Relaxed structures from a DFT study of Mg on Ga's site next to interstitial Ga in Ga2O3 (C2/m); on the Ga site with 4 O at 1.84 to 1.87 Å and the Ga site with 6 O at 1.94 to 2.07 Å

They can include metastable forms, forms that only their symmetry keeps from distorting, and reference structures, such as a clean host or a free molecule. Many lattices were held, and may come from another functional. Learned potentials proposed many of the starting structures, and made any amorphous part.

A supercell with the defect (68 Ga, 1 Mg and 102 O atoms, charge +2), relaxed in r2SCAN:
171
Lattice="-3.3507 -4.5598 -11.2842 -1.3888 -12.1593 5.641 -10.8679 6.0797 -5.6454" pbc="T T T"
Ga -13.602 1.512 -15.322
Ga -13.53 -1.525 -15.222
O -13.045 -4.551 -13.478
O -13.051 -1.479 -13.454
O -13.011 1.634 -13.534
Ga -10.169 -3.031 -12.936
Ga -10.152 0.04 -12.941
O -9.183 -4.562 -12.664
O -9.18 -1.5 -12.669
Ga -13.403 -6.078 -12.34
Ga -13.384 -3.034 -12.315
Ga -13.408 0.006 -12.273
O -11.512 -6.079 -11.65
O -5.391 -4.564 -11.649
O -11.508 -3.024 -11.63
O -11.502 0.069 -11.635
O -7.456 -6.091 -10.952
O -7.465 -3.038 -10.952
O -13.579 -7.6 -10.935
O -13.56 -4.564 -10.921
O -13.553 -1.505 -10.907
Ga -11.631 -10.657 -10.279
Ga -11.65 -7.571 -10.299
Ga -5.586 -6.095 -10.256
Ga -11.681 -4.56 -10.23
Ga -5.604 -3.032 -10.249
Ga -11.668 -1.534 -10.22
Ga -11.733 1.483 -10.177
O -9.722 1.642 -9.987
O -9.761 -7.583 -9.923
O -3.675 -6.097 -9.903
O -9.779 -4.54 -9.912
O -9.765 -1.488 -9.922
Ga -8.784 -9.106 -9.602
Ga -8.776 -6.054 -9.643
Ga -8.778 -3.02 -9.623
Ga -8.77 0.034 -9.644
O -11.956 -9.112 -9.156
O -12.033 -12.124 -9.066
O -5.915 -7.598 -9.065
O -12.037 -6.101 -9.085
O -5.978 -4.579 -9.136
O -12.043 -3.045 -9.073
O -6.003 -1.485 -9.128
O -12.041 3.043 -9.098
O -11.991 -0.014 -9.05
O -8.249 -12.202 -7.886
Ga -13.156 -9.107 -7.867
O -8.251 -6.024 -7.88
O -8.346 0.037 -7.855
O -8.245 -9.112 -7.843
O -8.303 -3.024 -7.848
Ga -5.572 -4.583 -7.357
Ga -5.57 -1.488 -7.352
Ga -5.449 -13.67 -7.309
Ga -5.411 -10.624 -7.301
Ga -5.396 -7.582 -7.304
Ga -11.548 -6.118 -7.318
Ga -11.572 -3.058 -7.3
Ga -11.558 -0.004 -7.264
Ga -11.592 3.043 -7.297
O -10.49 -10.626 -7.053
O -10.482 -7.597 -7.053
O -4.671 -3.035 -7.133
O -4.447 -12.155 -6.988
O -4.421 -9.105 -6.991
O -4.435 -6.025 -7.04
O -10.577 -4.582 -7.026
O -10.581 -1.535 -7.003
O -10.567 1.538 -7.041
O -10.572 4.554 -7.041
Ga -8.576 -10.696 -6.777
Ga -8.566 -7.531 -6.766
Ga -8.664 -13.697 -6.704
Ga -8.685 -4.537 -6.679
Ga -8.688 -1.511 -6.691
Ga -8.681 1.495 -6.591
Mg -2.976 -3.047 -6.383
Ga -10.898 -9.11 -6.1
O -6.782 -13.668 -6.004
O -6.769 -10.603 -5.991
O -12.795 -9.114 -6.03
O -6.757 -7.621 -5.994
O -12.895 -6.146 -6.009
O -6.815 -4.585 -5.98
O -6.829 -1.485 -5.989
O -6.77 1.504 -5.969
O -8.836 -12.137 -5.321
O -8.974 -9.114 -5.314
O -8.83 -6.095 -5.296
O -8.844 -3.043 -5.289
O -8.86 0.008 -5.269
O -2.722 -4.628 -5.22
O -2.725 -1.456 -5.238
O -8.839 3.053 -5.226
Ga -6.98 -12.141 -4.606
Ga -6.883 -9.118 -4.606
Ga -13.13 -7.563 -4.552
Ga -6.967 -6.084 -4.582
Ga -6.949 -3.04 -4.611
Ga -6.955 0.007 -4.579
Ga -6.945 3.043 -4.559
O -5.088 -15.191 -4.287
O -11.115 -7.725 -4.349
O -5.061 -6.119 -4.263
O -11.156 -4.591 -4.285
O -5.006 -3.049 -4.338
O -11.169 -1.532 -4.257
O -5.05 0.013 -4.274
O -11.172 1.522 -4.256
O -5.075 -12.126 -4.247
O -5.008 -9.128 -4.244
Ga -4.115 -13.654 -4.066
Ga -4.009 -10.647 -3.96
Ga -4.017 -7.606 -3.955
Ga -10.171 -6.116 -4.004
Ga -10.174 -3.056 -3.985
Ga -10.189 -0.006 -3.959
Ga -4.091 -4.6 -3.93
Ga -4.082 -1.5 -3.937
Ga -9.985 -9.12 -3.724
O -7.36 -10.604 -3.443
O -7.358 -7.637 -3.446
O -7.293 -4.559 -3.441
O -7.288 -1.529 -3.444
O -7.317 1.525 -3.417
O -3.535 -13.778 -2.265
O -3.555 -10.679 -2.184
O -3.543 -7.608 -2.189
O -9.732 -6.116 -2.218
O -3.567 -4.574 -2.184
O -9.694 -3.038 -2.214
O -3.557 -1.537 -2.196
O -3.559 1.507 -2.213
O -9.603 -9.115 -2.019
Ga -6.841 -10.649 -1.66
Ga -6.841 -7.619 -1.668
Ga -6.818 -4.571 -1.672
Ga -6.825 -1.523 -1.671
O -5.838 -12.192 -1.425
O -5.832 -9.134 -1.385
O -5.834 -6.102 -1.394
O -11.957 -4.546 -1.367
O -5.831 -3.047 -1.395
Ga -10.048 -4.557 -1.076
Ga -3.926 -0.008 -1.055
Ga -3.943 -12.163 -1.005
Ga -3.92 -9.131 -1.044
Ga -10.076 -7.57 -0.954
Ga -3.928 -6.093 -1.023
Ga -3.938 -3.053 -1.026
O -8.165 -4.568 -0.383
O -2.033 -9.141 -0.349
O -8.156 -7.582 -0.334
O -2.033 -6.079 -0.333
O -2.046 -3.047 -0.349
O -4.082 -7.611 0.348
O -4.087 -10.652 0.359
O -10.239 -6.067 0.367
O -4.098 -4.566 0.368
Ga -2.192 -10.626 1.044
Ga -2.202 -7.601 1.056
Ga -2.216 -4.564 1.064
O -6.427 -9.117 1.368
O -6.396 -6.077 1.367
Ga -5.419 -7.606 1.638
Ga -5.431 -10.635 1.661
O -2.516 -12.143 2.216
O -2.552 -9.124 2.202
O -2.559 -6.083 2.222
Ga -2.083 -12.145 3.998
